Relaxed structures from a DFT study of these cases:
- the Ta-C pair (Ta on Cu's site and interstitial C) in Cu (Fm-3m); 108-site supercell
- Ta on Cu's site in Cu (Fm-3m); 108-site supercell
- interstitial C in Cu (Fm-3m); 108-site supercell

They can include metastable forms, forms that only their symmetry keeps from distorting, and reference structures, such as a clean host or a free molecule. Many lattices were held, and may come from another functional. Learned potentials proposed many of the starting structures, and made any amorphous part.

A supercell with Ta in place of Cu and interstitial C (1 C, 107 Cu and 1 Ta atoms), relaxed in r2SCAN:
109
Lattice="0 0 10.7158 10.7158 0 0 0 10.7158 0" pbc="T T T"
Cu 1.786 0 1.781
Cu 5.197 0 1.83
Cu 9.091 0 1.83
Cu 0.035 1.817 1.795
Cu 3.537 1.817 1.795
Cu 7.144 1.947 1.83
Cu 1.786 3.589 1.793
Cu 5.327 3.607 1.795
Cu 8.961 3.607 1.795
Cu 0.017 5.358 1.793
Cu 3.555 5.358 1.793
Cu 7.144 5.358 1.781
Cu 1.786 7.127 1.793
Cu 5.327 7.109 1.795
Cu 8.961 7.109 1.795
Cu 7.144 8.769 1.83
Cu 0.035 8.899 1.795
Cu 3.537 8.899 1.795
C 7.144 0 1.853
Cu 0.038 0 3.604
Cu 3.534 0 3.604
Cu 1.786 1.802 3.587
Cu 5.33 1.814 3.611
Cu 8.958 1.814 3.611
Cu 0.011 3.583 3.581
Cu 3.561 3.583 3.581
Cu 7.144 3.61 3.604
Cu 1.786 5.358 3.578
Cu 5.342 5.358 3.587
Cu 8.946 5.358 3.587
Cu 0.011 7.133 3.581
Cu 3.561 7.133 3.581
Cu 7.144 7.106 3.604
Cu 1.786 8.914 3.587
Cu 5.33 8.902 3.611
Cu 8.958 8.902 3.611
Cu 7.144 0 3.744
Cu 1.786 0 5.357
Cu 5.33 0 5.396
Cu 8.958 0 5.396
Cu 0.015 1.8 5.365
Cu 3.557 1.8 5.365
Cu 7.144 1.814 5.396
Cu 1.786 3.584 5.357
Cu 5.344 3.587 5.365
Cu 8.944 3.587 5.365
Cu 0.012 5.358 5.357
Cu 3.56 5.358 5.357
Cu 7.144 5.358 5.357
Cu 1.786 7.132 5.357
Cu 5.344 7.129 5.365
Cu 8.944 7.129 5.365
Cu 0.015 8.916 5.365
Cu 3.557 8.916 5.365
Cu 7.144 8.902 5.396
Cu 0.045 0 7.117
Cu 3.527 0 7.117
Cu 1.786 1.803 7.132
Cu 5.333 1.811 7.136
Cu 8.955 1.811 7.136
Cu 0.015 3.587 7.135
Cu 3.557 3.587 7.135
Cu 7.144 3.617 7.117
Cu 1.786 5.358 7.134
Cu 5.34 5.358 7.132
Cu 8.947 5.358 7.132
Cu 0.015 7.129 7.135
Cu 3.557 7.129 7.135
Cu 7.144 7.099 7.117
Cu 1.786 8.912 7.132
Cu 5.333 8.905 7.136
Cu 8.955 8.905 7.136
Cu 7.144 0 7.164
Cu 1.786 0 8.92
Cu 5.259 0 8.856
Cu 9.029 0 8.856
Cu 0.034 1.811 8.906
Cu 3.538 1.811 8.906
Cu 7.144 1.885 8.856
Cu 1.786 3.589 8.92
Cu 5.333 3.606 8.906
Cu 8.955 3.606 8.906
Cu 0.017 5.358 8.92
Cu 3.555 5.358 8.92
Cu 7.144 5.358 8.92
Cu 1.786 7.127 8.92
Cu 5.333 7.11 8.906
Cu 8.955 7.11 8.906
Cu 7.144 8.831 8.856
Cu 0.034 8.905 8.906
Cu 3.538 8.905 8.906
Ta 7.144 0 10.59
Cu 0.017 0 10.698
Cu 3.555 0 10.698
Cu 1.786 1.796 10.709
Cu 5.293 1.851 10.676
Cu 8.995 1.851 10.676
Cu 0.028 3.6 10.712
Cu 3.544 3.6 10.712
Cu 7.144 3.589 10.698
Cu 1.786 5.358 10.713
Cu 5.348 5.358 10.709
Cu 8.94 5.358 10.709
Cu 0.028 7.116 10.712
Cu 3.544 7.116 10.712
Cu 7.144 7.127 10.698
Cu 1.786 8.92 10.709
Cu 5.293 8.865 10.676
Cu 8.995 8.865 10.676

A supercell with Ta in place of Cu and interstitial C (1 C, 107 Cu and 1 Ta atoms), relaxed in r2SCAN:
109
Lattice="0 0 10.7158 10.7158 0 0 0 10.7158 0" pbc="T T T"
Ta 7.165 0 0.022
Cu 10.68 0 0.036
Cu 1.764 1.805 0.024
Cu 8.972 1.845 0.016
Cu 5.337 1.856 0.023
Cu 0.013 3.601 0.008
Cu 3.553 3.613 0.019
Cu 7.153 3.585 0.005
Cu 1.775 5.358 0.013
Cu 5.368 5.358 0.012
Cu 8.932 5.358 0.007
Cu 0.013 7.115 0.008
Cu 3.553 7.103 0.019
Cu 7.153 7.131 0.005
Cu 1.764 8.911 0.024
Cu 5.337 8.86 0.023
Cu 8.972 8.871 0.016
Cu 3.591 0 0.1
Cu 1.774 0 1.81
Cu 0.007 1.804 1.808
Cu 3.558 1.811 1.82
Cu 7.15 1.841 1.839
Cu 1.78 3.586 1.8
Cu 5.352 3.598 1.808
Cu 8.941 3.595 1.805
Cu 0 5.358 1.8
Cu 3.564 5.358 1.802
Cu 7.15 5.358 1.793
Cu 1.78 7.129 1.8
Cu 5.352 7.118 1.808
Cu 8.941 7.121 1.805
Cu 0.007 8.912 1.808
Cu 3.558 8.904 1.82
Cu 7.15 8.875 1.839
Cu 5.335 0 1.856
Cu 8.97 0 1.852
Cu 0.015 0 3.594
Cu 3.555 0 3.598
Cu 7.152 0 3.574
Cu 1.776 1.804 3.578
Cu 5.357 1.811 3.588
Cu 8.942 1.807 3.586
Cu 0.001 3.585 3.578
Cu 3.564 3.587 3.577
Cu 7.15 3.6 3.592
Cu 1.778 5.358 3.577
Cu 5.357 5.358 3.58
Cu 8.937 5.358 3.579
Cu 0.001 7.131 3.578
Cu 3.564 7.129 3.577
Cu 7.15 7.116 3.592
Cu 1.776 8.912 3.578
Cu 5.357 8.905 3.588
Cu 8.942 8.909 3.586
Cu 1.772 0 5.339
Cu 5.38 0 5.332
Cu 8.934 0 5.342
Cu 0 1.8 5.348
Cu 3.565 1.813 5.332
Cu 7.156 1.795 5.347
Cu 5.358 3.589 5.348
Cu 3.566 5.358 5.346
Cu 5.358 7.127 5.348
Cu 0 8.915 5.348
Cu 3.565 8.903 5.332
Cu 7.156 8.921 5.347
Cu 1.78 3.585 5.351
Cu 8.937 3.586 5.351
Cu 0 5.358 5.351
Cu 7.151 5.358 5.352
Cu 1.78 7.131 5.351
Cu 8.937 7.13 5.351
Cu 3.571 0 7.009
Cu 7.178 0 7.12
Cu 10.707 0 7.098
Cu 1.763 1.812 7.119
Cu 5.373 1.822 7.101
Cu 8.944 1.809 7.116
Cu 3.567 3.6 7.119
Cu 7.153 3.597 7.118
Cu 10.714 3.589 7.13
Cu 1.776 5.358 7.127
Cu 5.365 5.358 7.124
Cu 8.936 5.358 7.13
Cu 3.567 7.116 7.119
Cu 7.153 7.119 7.118
Cu 10.714 7.127 7.13
Cu 1.763 8.904 7.119
Cu 5.373 8.894 7.101
Cu 8.944 8.907 7.116
Cu 1.618 0 8.937
C 3.501 0 8.903
Cu 5.417 0 8.858
Cu 8.993 0 8.892
Cu 7.168 1.836 8.888
Cu 10.697 1.827 8.921
Cu 3.562 1.911 8.926
Cu 1.765 3.603 8.924
Cu 5.367 3.61 8.915
Cu 8.937 3.596 8.918
Cu 3.565 5.358 8.923
Cu 7.154 5.358 8.927
Cu 10.709 5.358 8.924
Cu 1.765 7.113 8.924
Cu 5.367 7.106 8.915
Cu 8.937 7.12 8.918
Cu 3.562 8.804 8.926
Cu 7.168 8.88 8.888
Cu 10.697 8.889 8.921
